Relaxed structures from a DFT study of an adatom of F on free-standing monolayer GaTe

They can include metastable forms and reference structures, such as a clean host or a free molecule. Learned potentials proposed many of the starting structures, and made any amorphous part.

A slab (FGa72Te72, charge -1), relaxed in r2SCAN+rVV10:
145
Lattice="24.3866 0 0 -12.1933 21.1194 0 0 0 21" pbc="T T F"
Te 4.046 2.336 7.319
Te 8.117 2.348 7.288
Te 12.194 2.349 7.268
Te 16.27 2.347 7.288
Te 20.341 2.336 7.319
Te -2.024 5.855 7.296
Te 2.025 5.855 7.295
Te 6.091 5.856 7.288
Te 10.16 5.866 7.27
Te 14.228 5.866 7.27
Te 18.296 5.856 7.288
Te -4.063 9.385 7.264
Te 0 9.376 7.289
Te 4.063 9.385 7.265
Te 8.131 9.386 7.268
Te 12.194 9.389 7.27
Te 16.256 9.386 7.268
Te -6.097 12.909 7.264
Te -2.032 12.907 7.269
Te 2.033 12.907 7.27
Te 6.097 12.909 7.265
Te 10.168 12.917 7.288
Te 14.219 12.917 7.288
Te -8.135 16.439 7.295
Te -4.073 16.432 7.289
Te 0 16.427 7.269
Te 4.074 16.432 7.289
Te 8.135 16.439 7.296
Te 12.193 16.448 7.319
Te -6.11 19.946 7.295
Te -2.034 19.946 7.265
Te 2.035 19.946 7.265
Te 6.111 19.946 7.296
Te 0 2.232 7.563
Te -10.26 20.004 7.563
Te 10.261 20.004 7.564
Ga 12.194 -0.001 8.52
Ga 10.158 3.518 8.529
Ga 14.229 3.518 8.529
Ga -4.057 7.041 8.535
Ga 4.058 7.041 8.535
Ga 8.125 7.038 8.529
Ga 12.194 7.04 8.526
Ga 16.262 7.038 8.529
Ga -6.095 10.561 8.52
Ga -2.035 10.559 8.529
Ga 2.035 10.559 8.529
Ga 6.096 10.561 8.52
Ga 10.161 10.564 8.529
Ga 14.226 10.564 8.529
Ga -8.124 14.085 8.535
Ga -4.066 14.078 8.529
Ga 0 14.08 8.526
Ga 4.067 14.078 8.53
Ga 8.125 14.085 8.535
Ga -2.031 17.603 8.529
Ga 2.032 17.603 8.53
Ga -4.067 21.113 8.535
Ga 4.067 21.113 8.535
Ga 4.08 0.002 8.612
Ga 20.307 0.002 8.613
Ga -2.041 3.532 8.612
Ga 2.042 3.532 8.612
Ga 6.077 3.509 8.559
Ga 18.31 3.509 8.56
Ga 0 7.028 8.562
Ga 12.194 14.103 8.559
Ga -10.155 17.586 8.612
Ga -6.107 17.606 8.561
Ga 6.107 17.606 8.562
Ga 10.155 17.586 8.613
Ga 0.001 0 9.231
Ga 12.194 -0.001 10.945
Ga -6.095 10.561 10.945
Ga 6.096 10.561 10.945
Ga 6.074 3.507 10.988
Ga 10.159 3.52 10.955
Ga 14.228 3.52 10.955
Ga 18.313 3.507 10.988
Ga -2.053 3.577 11.027
Ga 2.053 3.578 11.027
Ga 0 7.038 10.991
Ga 8.127 7.038 10.955
Ga 12.194 7.04 10.952
Ga 16.26 7.038 10.955
Ga -4.069 7.066 10.96
Ga 4.07 7.066 10.96
Ga -2.035 10.563 10.955
Ga 2.036 10.563 10.956
Ga 10.162 10.562 10.955
Ga 14.225 10.562 10.955
Ga -8.109 14.063 10.96
Ga -4.063 14.075 10.955
Ga 0 14.08 10.952
Ga 4.064 14.075 10.956
Ga 8.109 14.063 10.961
Ga 12.194 14.107 10.988
Ga -10.122 17.553 11.027
Ga -6.098 17.601 10.991
Ga -2.027 17.601 10.955
Ga 2.028 17.601 10.956
Ga 6.098 17.601 10.992
Ga 10.122 17.553 11.027
Ga -8.069 21.109 11.027
Ga -4.039 21.111 10.96
Ga 4.04 21.111 10.961
Ga 8.069 21.109 11.028
Ga 0 0.001 11.862
Te 8.138 2.344 12.216
Te 12.194 2.345 12.207
Te 16.249 2.344 12.216
Te 6.099 5.876 12.216
Te 10.163 5.868 12.21
Te 14.224 5.868 12.21
Te 18.288 5.876 12.216
Te -4.075 9.407 12.215
Te 0 9.406 12.215
Te 4.075 9.407 12.216
Te 8.128 9.387 12.207
Te 12.194 9.384 12.21
Te 16.259 9.388 12.207
Te -6.084 12.888 12.215
Te -2.029 12.909 12.211
Te 2.029 12.909 12.212
Te 6.085 12.888 12.216
Te 10.155 12.9 12.216
Te 14.232 12.9 12.216
Te -4.048 16.417 12.215
Te 0 16.423 12.212
Te 4.048 16.417 12.215
Te -2.01 19.945 12.215
Te 2.01 19.946 12.216
Te 4.069 2.349 12.287
Te 20.318 2.349 12.287
Te -2.067 5.939 12.262
Te 2.067 5.939 12.262
Te -8.083 16.36 12.262
Te 8.084 16.36 12.263
Te 12.194 16.422 12.287
Te -6.016 19.94 12.262
Te 6.017 19.94 12.263
Te 0 2.64 12.369
Te -9.907 19.8 12.369
Te 9.908 19.8 12.369
F 0.001 0 13.736

A slab (FGa72Te72, charge -1), relaxed in r2SCAN+rVV10:
145
Lattice="24.3866 0 0 -12.1933 21.1194 0 0 0 21" pbc="T T F"
Te 0 2.314 7.435
Te 4.054 2.337 7.384
Te 8.122 2.342 7.369
Te 12.194 2.344 7.361
Te 16.265 2.342 7.367
Te 20.333 2.338 7.38
Te -2.027 5.855 7.383
Te 2.028 5.855 7.384
Te 6.092 5.863 7.369
Te 10.159 5.867 7.36
Te 14.228 5.867 7.36
Te 18.295 5.863 7.368
Te -4.064 9.387 7.373
Te 0.001 9.383 7.376
Te 4.065 9.386 7.373
Te 8.129 9.391 7.368
Te 12.193 9.394 7.365
Te 16.258 9.391 7.367
Te -6.104 12.916 7.382
Te -2.035 12.909 7.376
Te 2.036 12.909 7.377
Te 6.105 12.916 7.383
Te 10.163 12.918 7.379
Te 14.224 12.918 7.379
Te -8.158 16.443 7.435
Te -4.077 16.429 7.385
Te 0 16.427 7.375
Te 4.077 16.429 7.384
Te 8.157 16.443 7.435
Te 12.193 16.439 7.444
Te -6.108 19.943 7.383
Te -2.036 19.944 7.371
Te 2.037 19.944 7.37
Te 6.11 19.942 7.381
Te -10.173 19.938 7.451
Te 10.174 19.939 7.45
Ga 6.086 3.513 8.631
Ga 10.157 3.518 8.617
Ga 14.23 3.517 8.616
Ga 18.302 3.513 8.628
Ga -4.061 7.036 8.629
Ga 0 7.035 8.639
Ga 4.061 7.036 8.63
Ga 8.126 7.042 8.62
Ga 12.194 7.045 8.615
Ga 16.261 7.041 8.619
Ga -6.098 10.565 8.629
Ga -2.032 10.56 8.63
Ga 2.033 10.56 8.631
Ga 6.099 10.565 8.629
Ga 10.162 10.572 8.627
Ga 14.226 10.572 8.627
Ga -4.069 14.082 8.638
Ga 0 14.08 8.631
Ga 4.07 14.083 8.639
Ga -2.037 17.599 8.632
Ga 2.038 17.599 8.631
Ga -4.075 21.113 8.632
Ga 0.001 21.116 8.622
Ga 4.077 21.113 8.63
Ga 4.07 0.002 8.688
Ga 20.317 0.003 8.687
Ga 2.033 3.51 8.66
Ga 22.353 3.509 8.659
Ga 8.139 14.083 8.659
Ga 12.194 14.071 8.685
Ga 16.248 14.083 8.658
Ga -6.106 17.606 8.66
Ga 6.106 17.606 8.659
Ga 10.181 17.607 8.747
Ga 14.205 17.607 8.749
Ga 12.194 21.1 8.75
Ga 10.157 3.518 11.042
Ga 14.231 3.517 11.041
Ga 8.126 7.043 11.045
Ga 12.194 7.045 11.04
Ga 16.262 7.042 11.045
Ga 0.001 21.116 11.047
Ga 2.035 3.509 11.086
Ga 6.082 3.51 11.056
Ga 18.306 3.51 11.054
Ga 22.351 3.508 11.084
Ga -4.062 7.037 11.055
Ga 0 7.035 11.065
Ga 4.062 7.037 11.056
Ga -6.098 10.563 11.055
Ga -2.033 10.56 11.056
Ga 2.033 10.56 11.057
Ga 6.099 10.564 11.056
Ga 10.164 10.58 11.053
Ga 14.224 10.579 11.053
Ga -4.069 14.082 11.064
Ga 0 14.081 11.057
Ga 4.07 14.083 11.065
Ga 8.142 14.082 11.085
Ga 16.246 14.081 11.084
Ga 12.194 14.193 11.106
Ga -6.106 17.608 11.086
Ga -2.036 17.599 11.058
Ga 2.036 17.599 11.058
Ga 6.107 17.608 11.085
Ga -8.215 21.07 11.11
Ga -4.08 21.112 11.057
Ga 4.083 21.111 11.056
Ga 8.221 21.068 11.108
Ga 10.202 17.62 11.185
Ga 14.185 17.621 11.186
Ga 12.195 21.076 11.186
Te 4.072 2.342 12.328
Te 8.13 2.348 12.304
Te 12.194 2.348 12.297
Te 16.258 2.347 12.302
Te 20.315 2.341 12.326
Te -2.035 5.872 12.322
Te 2.035 5.873 12.323
Te 6.1 5.866 12.305
Te 10.162 5.867 12.296
Te 14.225 5.866 12.296
Te 18.287 5.866 12.304
Te -4.066 9.386 12.309
Te 0 9.389 12.313
Te 4.066 9.386 12.31
Te 8.132 9.386 12.304
Te 12.194 9.386 12.3
Te 16.255 9.385 12.303
Te -6.093 12.9 12.322
Te -2.03 12.906 12.314
Te 2.031 12.906 12.314
Te 6.094 12.901 12.322
Te 10.173 12.904 12.323
Te 14.215 12.903 12.323
Te -4.059 16.425 12.323
Te 0 16.428 12.312
Te 4.059 16.426 12.323
Te -2.03 19.949 12.307
Te 2.034 19.95 12.306
Te -6.096 19.955 12.329
Te 6.101 19.956 12.326
Te -0.001 2.362 12.353
Te -8.117 16.418 12.35
Te 8.119 16.419 12.351
Te 12.194 16.449 12.483
Te -10.174 19.938 12.474
Te 10.178 19.936 12.474
F 12.203 18.756 13.64

A slab (FGa72Te72, charge -1), relaxed in HSE06:
145
Lattice="24.5458 0 0 -12.2729 21.2573 0 0 0 21" pbc="T T F"
Te 12.273 2.364 7.233
Te 10.225 5.904 7.236
Te 14.321 5.904 7.235
Te -4.089 9.445 7.232
Te 4.09 9.445 7.233
Te 8.184 9.447 7.235
Te 16.363 9.447 7.234
Te 12.273 9.45 7.236
Te -6.138 12.994 7.232
Te -2.046 12.991 7.235
Te 2.046 12.99 7.235
Te 6.138 12.993 7.233
Te 0 16.534 7.235
Te -2.049 20.076 7.232
Te 2.049 20.076 7.231
Te 20.476 2.35 7.294
Te 4.071 2.35 7.297
Te 8.168 2.363 7.255
Te 16.378 2.362 7.253
Te -2.036 5.89 7.266
Te 2.038 5.89 7.268
Te 6.13 5.893 7.255
Te 18.417 5.893 7.253
Te 0.001 9.436 7.254
Te 10.235 13.002 7.255
Te 14.311 13.002 7.255
Te -8.19 16.548 7.269
Te -4.101 16.54 7.254
Te 4.101 16.539 7.253
Te 8.191 16.547 7.267
Te 12.273 16.557 7.296
Te -6.153 20.077 7.268
Te 6.154 20.076 7.266
Te 0.001 2.238 7.535
Te -10.333 20.137 7.533
Te 10.335 20.137 7.534
Ga 12.273 -0.002 8.478
Ga 6.117 3.532 8.523
Ga 10.224 3.54 8.488
Ga 14.323 3.54 8.487
Ga 18.43 3.531 8.519
Ga -4.083 7.085 8.496
Ga 0.001 7.075 8.523
Ga 4.084 7.085 8.498
Ga 8.177 7.084 8.489
Ga 12.274 7.086 8.483
Ga 16.37 7.083 8.487
Ga -6.135 10.63 8.479
Ga -2.047 10.627 8.488
Ga 2.048 10.627 8.488
Ga 6.135 10.629 8.48
Ga 10.227 10.634 8.489
Ga 14.319 10.634 8.488
Ga -8.179 14.178 8.497
Ga -4.093 14.171 8.488
Ga 0 14.172 8.484
Ga 4.094 14.17 8.488
Ga 8.18 14.178 8.497
Ga 12.273 14.194 8.522
Ga -6.146 17.72 8.524
Ga -2.046 17.717 8.488
Ga 2.046 17.717 8.487
Ga 6.147 17.72 8.522
Ga -4.095 21.252 8.497
Ga 4.096 21.251 8.495
Ga 4.098 -0.002 8.578
Ga -2.047 3.551 8.577
Ga 2.048 3.551 8.579
Ga -10.222 17.709 8.578
Ga 10.222 17.709 8.578
Ga 8.175 21.255 8.576
Ga 0.001 -0.001 9.224
Ga 12.274 -0.002 10.929
Ga 10.226 3.542 10.94
Ga 14.322 3.542 10.939
Ga -4.095 7.11 10.947
Ga 4.096 7.11 10.949
Ga 8.18 7.084 10.941
Ga 12.274 7.085 10.935
Ga 16.367 7.084 10.939
Ga -6.134 10.629 10.93
Ga -2.048 10.633 10.94
Ga 2.048 10.633 10.941
Ga 6.135 10.63 10.931
Ga 10.228 10.631 10.941
Ga 14.319 10.631 10.94
Ga -8.163 14.155 10.949
Ga -4.089 14.168 10.941
Ga 0 14.172 10.936
Ga 4.089 14.167 10.941
Ga 8.163 14.155 10.948
Ga -2.04 17.715 10.94
Ga 2.041 17.715 10.94
Ga 4.068 21.249 10.946
Ga -4.067 21.25 10.948
Ga 6.117 3.532 10.977
Ga 18.431 3.531 10.974
Ga -2.061 3.597 11.019
Ga 2.061 3.598 11.021
Ga 0.001 7.088 10.979
Ga 12.273 14.194 10.977
Ga -10.189 17.672 11.02
Ga -6.135 17.714 10.979
Ga 6.135 17.713 10.978
Ga 10.189 17.673 11.02
Ga -8.126 21.245 11.02
Ga 8.127 21.245 11.018
Ga 0.001 -0.001 11.907
Te 8.193 2.36 12.198
Te 12.274 2.36 12.184
Te 16.354 2.36 12.195
Te 6.14 5.916 12.198
Te 10.231 5.906 12.188
Te 14.317 5.906 12.187
Te 18.407 5.915 12.196
Te -2.078 5.978 12.242
Te 2.079 5.978 12.244
Te 8.181 9.448 12.186
Te 12.274 9.444 12.188
Te 16.366 9.448 12.184
Te -4.1 9.468 12.193
Te 0 9.469 12.196
Te 4.101 9.469 12.195
Te -6.123 12.972 12.194
Te -2.041 12.993 12.189
Te 2.042 12.993 12.189
Te 6.124 12.972 12.194
Te 10.22 12.982 12.198
Te 14.326 12.982 12.198
Te -8.135 16.468 12.243
Te -4.072 16.523 12.196
Te 0 16.53 12.189
Te 4.073 16.523 12.195
Te 8.135 16.468 12.243
Te -6.056 20.069 12.243
Te -2.022 20.075 12.194
Te 2.024 20.075 12.193
Te 6.057 20.069 12.241
Te 4.099 2.367 12.268
Te 20.447 2.366 12.266
Te 12.273 16.524 12.268
Te 0 2.66 12.369
Te -9.968 19.927 12.368
Te 9.969 19.928 12.368
F 0.002 -0.001 13.769

A slab (FGa72Te72, charge -1), relaxed in HSE06:
145
Lattice="24.5458 0 0 -12.2729 21.2573 0 0 0 21" pbc="T T F"
Te 0 2.333 7.436
Te 4.084 2.355 7.39
Te 8.178 2.359 7.384
Te 12.273 2.36 7.382
Te 16.369 2.359 7.385
Te 20.462 2.355 7.392
Te -2.042 5.896 7.395
Te 2.042 5.896 7.394
Te 6.134 5.903 7.385
Te 10.227 5.905 7.382
Te 14.32 5.905 7.382
Te 18.412 5.903 7.386
Te -4.09 9.447 7.389
Te 0 9.445 7.391
Te 4.091 9.447 7.389
Te 16.365 9.45 7.385
Te 8.182 9.45 7.385
Te 12.273 9.452 7.383
Te -6.142 12.997 7.394
Te -2.047 12.991 7.391
Te 2.048 12.991 7.391
Te 6.142 12.997 7.393
Te 10.23 12.999 7.389
Te 14.317 12.999 7.39
Te -8.207 16.547 7.436
Te -4.1 16.534 7.394
Te 0 16.533 7.389
Te 4.1 16.535 7.394
Te 8.206 16.547 7.435
Te 12.274 16.544 7.442
Te -10.237 20.069 7.445
Te -6.145 20.073 7.39
Te -2.047 20.074 7.385
Te 2.049 20.074 7.386
Te 6.146 20.074 7.392
Te 10.239 20.069 7.447
Ga 6.126 3.536 8.636
Ga 10.224 3.54 8.631
Ga 14.323 3.54 8.631
Ga 18.42 3.536 8.637
Ga -4.087 7.082 8.639
Ga 0 7.08 8.644
Ga 4.088 7.082 8.638
Ga 8.179 7.087 8.633
Ga 12.273 7.09 8.631
Ga 16.367 7.087 8.633
Ga -6.138 10.633 8.638
Ga -2.045 10.628 8.64
Ga 2.046 10.628 8.639
Ga 6.138 10.633 8.638
Ga 10.228 10.641 8.636
Ga 14.318 10.64 8.636
Ga -4.095 14.174 8.644
Ga 0 14.171 8.639
Ga 4.096 14.174 8.644
Ga -2.05 17.713 8.638
Ga 2.05 17.713 8.638
Ga -4.101 21.251 8.636
Ga 0 21.253 8.633
Ga 4.102 21.251 8.637
Ga 4.095 0.001 8.683
Ga 20.453 0.001 8.685
Ga 2.047 3.533 8.658
Ga 22.5 3.533 8.659
Ga 8.191 14.174 8.658
Ga 12.273 14.166 8.685
Ga 16.355 14.175 8.659
Ga -6.145 17.72 8.658
Ga 6.145 17.719 8.658
Ga 10.246 17.721 8.737
Ga 14.301 17.722 8.738
Ga 12.275 21.237 8.739
Ga 2.049 3.532 11.11
Ga 6.122 3.533 11.088
Ga 10.223 3.54 11.083
Ga 14.323 3.54 11.084
Ga 18.424 3.533 11.09
Ga 22.498 3.533 11.111
Ga -4.089 7.083 11.091
Ga 0 7.081 11.097
Ga 4.089 7.083 11.091
Ga 8.179 7.088 11.085
Ga 12.273 7.091 11.083
Ga 16.367 7.088 11.086
Ga -6.138 10.631 11.091
Ga -2.046 10.628 11.092
Ga 2.046 10.628 11.092
Ga 6.138 10.631 11.091
Ga 10.229 10.648 11.088
Ga 14.317 10.648 11.088
Ga -4.095 14.174 11.097
Ga 0 14.172 11.092
Ga 4.095 14.173 11.096
Ga 8.193 14.173 11.11
Ga 16.353 14.174 11.111
Ga 12.273 14.284 11.133
Ga -6.145 17.722 11.111
Ga -2.049 17.714 11.091
Ga 2.049 17.714 11.091
Ga 6.144 17.721 11.11
Ga -8.272 21.205 11.132
Ga -4.107 21.249 11.089
Ga 4.107 21.25 11.089
Ga 8.271 21.207 11.134
Ga 0 21.253 11.085
Ga 10.265 17.734 11.2
Ga 14.28 17.735 11.202
Ga 12.274 21.214 11.202
Te 4.097 2.356 12.346
Te 8.181 2.361 12.332
Te 12.273 2.362 12.331
Te 16.365 2.361 12.333
Te 20.45 2.356 12.347
Te -2.047 5.909 12.347
Te 2.048 5.909 12.346
Te 6.138 5.903 12.334
Te 10.228 5.905 12.33
Te 14.318 5.905 12.331
Te 18.408 5.903 12.335
Te -4.092 9.447 12.339
Te 0 9.448 12.341
Te 4.092 9.447 12.339
Te 8.185 9.447 12.334
Te 12.273 9.449 12.332
Te 16.361 9.448 12.335
Te -6.134 12.986 12.347
Te -2.044 12.99 12.341
Te 2.045 12.99 12.341
Te 6.134 12.986 12.346
Te 10.237 12.989 12.345
Te 14.309 12.99 12.345
Te -4.087 16.533 12.347
Te 0 16.534 12.339
Te 4.086 16.533 12.347
Te -6.139 20.084 12.346
Te -2.046 20.078 12.335
Te 2.047 20.078 12.335
Te 6.14 20.083 12.346
Te 0.001 2.376 12.367
Te -8.17 16.526 12.367
Te 8.169 16.525 12.366
Te 12.273 16.558 12.489
Te -10.243 20.066 12.481
Te 10.243 20.066 12.479
F 12.281 18.875 13.618

A slab (FGa72Te72, charge -2, net moment 1 μB), relaxed in r2SCAN+rVV10:
145
Lattice="24.3866 0 0 -12.1933 21.1194 0 0 0 21" pbc="T T F"
Te 10.152 5.861 7.229
Te 14.237 5.861 7.229
Te -4.061 9.394 7.225
Te 4.064 9.394 7.225
Te 12.195 9.399 7.229
Te -6.088 12.905 7.224
Te -2.039 12.902 7.227
Te 2.042 12.902 7.227
Te 6.091 12.905 7.224
Te 10.177 12.914 7.249
Te 14.212 12.914 7.25
Te 0.002 16.437 7.228
Te -2.026 19.942 7.224
Te 2.029 19.941 7.225
Te 4.046 2.336 7.305
Te 12.194 2.35 7.252
Te 20.343 2.336 7.306
Te 8.117 2.356 7.251
Te 16.272 2.357 7.251
Te -2.017 5.85 7.259
Te 2.02 5.849 7.259
Te 6.099 5.851 7.251
Te 18.29 5.852 7.251
Te 0.001 9.376 7.27
Te 8.132 9.386 7.251
Te 16.257 9.386 7.252
Te -8.135 16.447 7.258
Te -4.072 16.433 7.269
Te 4.074 16.432 7.269
Te 8.139 16.448 7.258
Te 12.194 16.449 7.304
Te -6.117 19.943 7.258
Te 6.12 19.944 7.258
Te 0.001 2.236 7.519
Te -10.256 20.003 7.517
Te 10.259 20.003 7.517
Ga 6.083 3.512 8.531
Ga 10.153 3.523 8.5
Ga 14.236 3.523 8.5
Ga 18.306 3.512 8.531
Ga -4.057 7.042 8.501
Ga 0.001 7.022 8.53
Ga 4.059 7.042 8.502
Ga 8.127 7.031 8.5
Ga 12.195 7.04 8.49
Ga 16.262 7.031 8.5
Ga -6.087 10.565 8.49
Ga -2.039 10.563 8.498
Ga 2.042 10.563 8.498
Ga 6.09 10.565 8.49
Ga 10.169 10.568 8.499
Ga 14.22 10.568 8.499
Ga -8.122 14.085 8.5
Ga -4.065 14.071 8.497
Ga 0.001 14.08 8.49
Ga 4.067 14.072 8.497
Ga 8.125 14.085 8.5
Ga 12.194 14.097 8.529
Ga -6.111 17.61 8.528
Ga -2.024 17.607 8.498
Ga 2.027 17.607 8.498
Ga 6.114 17.61 8.528
Ga -4.064 21.113 8.501
Ga 0.001 21.111 8.49
Ga 4.067 21.114 8.501
Ga -2.028 3.533 8.583
Ga 2.031 3.533 8.583
Ga -10.148 17.596 8.58
Ga 10.151 17.597 8.581
Ga -8.118 21.111 8.581
Ga 8.121 21.111 8.582
Ga 0.002 0 9.223
Ga 10.154 3.525 10.927
Ga 14.235 3.525 10.927
Ga 8.13 7.031 10.927
Ga 12.195 7.04 10.928
Ga 16.259 7.031 10.927
Ga -4.07 7.069 10.937
Ga 4.072 7.068 10.937
Ga -6.087 10.565 10.917
Ga -2.04 10.569 10.925
Ga 2.043 10.569 10.925
Ga 6.09 10.565 10.917
Ga 10.17 10.566 10.926
Ga 14.219 10.566 10.926
Ga -8.106 14.06 10.935
Ga -4.061 14.068 10.925
Ga 0.001 14.08 10.928
Ga 4.063 14.069 10.925
Ga 8.109 14.061 10.935
Ga -2.019 17.604 10.925
Ga 2.022 17.604 10.925
Ga -4.035 21.111 10.936
Ga 0.002 21.11 10.917
Ga 4.038 21.112 10.936
Ga 6.08 3.51 10.961
Ga 18.308 3.511 10.96
Ga -2.046 3.578 11
Ga 2.047 3.577 11.001
Ga 0.001 7.034 10.961
Ga 12.194 14.1 10.959
Ga -10.117 17.559 10.998
Ga -6.101 17.603 10.959
Ga 6.103 17.604 10.959
Ga 10.12 17.56 10.999
Ga -8.071 21.103 10.999
Ga 8.073 21.104 10.999
Ga 0.002 0.001 11.899
Te 4.07 2.349 12.249
Te 12.194 2.346 12.164
Te 8.139 2.353 12.196
Te 16.25 2.353 12.196
Te 20.318 2.35 12.248
Te -2.059 5.936 12.239
Te 2.061 5.935 12.239
Te 6.107 5.871 12.197
Te 10.157 5.864 12.193
Te 14.232 5.864 12.194
Te 18.282 5.871 12.197
Te -4.071 9.417 12.197
Te 0.001 9.407 12.172
Te 4.074 9.417 12.197
Te 8.129 9.388 12.164
Te 12.194 9.393 12.192
Te 16.26 9.389 12.164
Te -6.073 12.885 12.197
Te -2.036 12.904 12.192
Te 2.039 12.904 12.192
Te 6.076 12.885 12.197
Te 10.163 12.897 12.196
Te 14.226 12.897 12.196
Te -8.082 16.369 12.237
Te -4.046 16.417 12.172
Te 0.002 16.433 12.192
Te 4.049 16.417 12.172
Te 8.085 16.37 12.237
Te 12.195 16.422 12.247
Te -6.022 19.935 12.238
Te -2.001 19.939 12.198
Te 2.004 19.939 12.197
Te 6.025 19.936 12.238
Te 0 2.647 12.362
Te -9.9 19.796 12.361
Te 9.903 19.798 12.361
F -12.188 21.117 13.776

A slab (FGa72Te72, net moment 1 μB), relaxed in r2SCAN+rVV10:
145
Lattice="24.3866 0 0 -12.1933 21.1194 0 0 0 21" pbc="T T F"
Te 0.034 2.333 8.05
Te 4.075 2.333 8.027
Te 8.133 2.34 8.009
Te 12.19 2.34 8.009
Te 16.247 2.333 8.027
Te 20.288 2.333 8.049
Te -2.032 5.948 7.971
Te 2.061 5.861 7.989
Te 6.108 5.86 7.999
Te 10.161 5.863 8.006
Te 14.214 5.86 7.999
Te 18.261 5.861 7.989
Te -4.08 9.42 7.957
Te 0.016 9.42 7.957
Te 4.077 9.393 7.988
Te 8.134 9.388 8.005
Te 12.189 9.388 8.005
Te 16.246 9.393 7.988
Te -6.106 12.918 7.993
Te -2.032 12.92 7.983
Te 2.042 12.919 7.993
Te 6.105 12.914 8.011
Te 10.161 12.915 8.02
Te 14.218 12.914 8.011
Te -8.138 16.433 8.027
Te -4.067 16.432 8.005
Te 0.004 16.432 8.005
Te 4.075 16.433 8.027
Te 8.132 16.438 8.043
Te 12.19 16.438 8.044
Te -10.163 19.947 8.016
Te -6.101 19.947 8.028
Te -2.032 19.944 8.01
Te 2.038 19.947 8.028
Te 6.099 19.947 8.015
Te 10.161 19.959 8.096
Ga -2.032 3.592 9.13
Ga 0.041 7.081 9.209
Ga 20.281 7.081 9.209
Ga -2.032 10.568 9.223
Ga 2.046 10.572 9.243
Ga 18.277 10.572 9.243
Ga 2.059 3.529 9.279
Ga 6.107 3.517 9.271
Ga 10.161 3.516 9.268
Ga 14.215 3.517 9.271
Ga 18.263 3.529 9.279
Ga 4.086 7.049 9.251
Ga 8.133 7.04 9.263
Ga 12.19 7.04 9.263
Ga 16.237 7.049 9.251
Ga 6.103 10.565 9.26
Ga 10.161 10.565 9.269
Ga 14.219 10.565 9.26
Ga -4.068 14.082 9.252
Ga 0.004 14.082 9.253
Ga 4.07 14.082 9.269
Ga 8.13 14.086 9.284
Ga 12.192 14.086 9.284
Ga 16.253 14.082 9.269
Ga -10.162 17.617 9.297
Ga -6.098 17.597 9.277
Ga -2.032 17.597 9.267
Ga 2.034 17.597 9.277
Ga 6.098 17.617 9.297
Ga 10.161 17.601 9.32
Ga -8.144 21.102 9.294
Ga -4.062 21.115 9.274
Ga -0.002 21.116 9.275
Ga 4.08 21.102 9.295
Ga -12.187 21.114 9.359
Ga 8.122 21.114 9.359
F 22.355 1.321 10.674
Ga 22.354 3.038 11.584
Ga 0.006 7.033 11.639
Ga 20.316 7.033 11.639
Ga -2.032 10.554 11.65
Ga 2.054 3.514 11.708
Ga 6.109 3.515 11.696
Ga 10.161 3.516 11.694
Ga 14.214 3.515 11.696
Ga 18.269 3.514 11.708
Ga 4.078 7.043 11.676
Ga 8.131 7.038 11.689
Ga 12.192 7.038 11.689
Ga 16.245 7.043 11.676
Ga 2.032 10.549 11.669
Ga 18.29 10.549 11.668
Ga 6.099 10.559 11.687
Ga 10.161 10.559 11.695
Ga 14.224 10.559 11.687
Ga -4.065 14.072 11.678
Ga 0.001 14.072 11.679
Ga 4.06 14.064 11.694
Ga 8.128 14.076 11.71
Ga 12.195 14.076 11.71
Ga 16.263 14.064 11.694
Ga -10.15 17.595 11.727
Ga -6.093 17.59 11.703
Ga -2.032 17.592 11.694
Ga 2.029 17.59 11.703
Ga 6.086 17.596 11.727
Ga 10.161 17.589 11.746
Ga -8.138 21.096 11.724
Ga -4.059 21.113 11.7
Ga -0.005 21.113 11.7
Ga 4.074 21.095 11.725
Ga -12.161 21.082 11.78
Ga 8.097 21.082 11.779
Te -2.032 5.746 12.686
Te 2.034 5.882 12.921
Te 6.098 5.866 12.948
Te 10.161 5.865 12.95
Te 14.225 5.866 12.948
Te 18.289 5.882 12.922
Te -4.053 9.369 12.91
Te -0.011 9.369 12.91
Te 4.062 9.385 12.938
Te 8.128 9.382 12.949
Te 12.195 9.382 12.949
Te 16.261 9.385 12.938
Te -6.085 12.885 12.941
Te -2.032 12.888 12.927
Te 2.022 12.885 12.941
Te 0.07 2.329 13.017
Te 4.084 2.342 12.962
Te 8.136 2.342 12.959
Te 12.187 2.342 12.959
Te 16.239 2.342 12.962
Te 20.252 2.329 13.017
Te 6.092 12.895 12.957
Te 10.162 12.898 12.965
Te 14.231 12.895 12.957
Te -8.114 16.4 12.962
Te -4.059 16.41 12.952
Te -0.006 16.409 12.952
Te 4.05 16.399 12.962
Te 8.118 16.41 12.984
Te 12.205 16.41 12.984
Te -10.114 19.901 13.042
Te -6.083 19.937 12.962
Te -2.032 19.935 12.96
Te 2.019 19.937 12.963
Te 6.051 19.901 13.043
Te 10.161 19.922 13.017
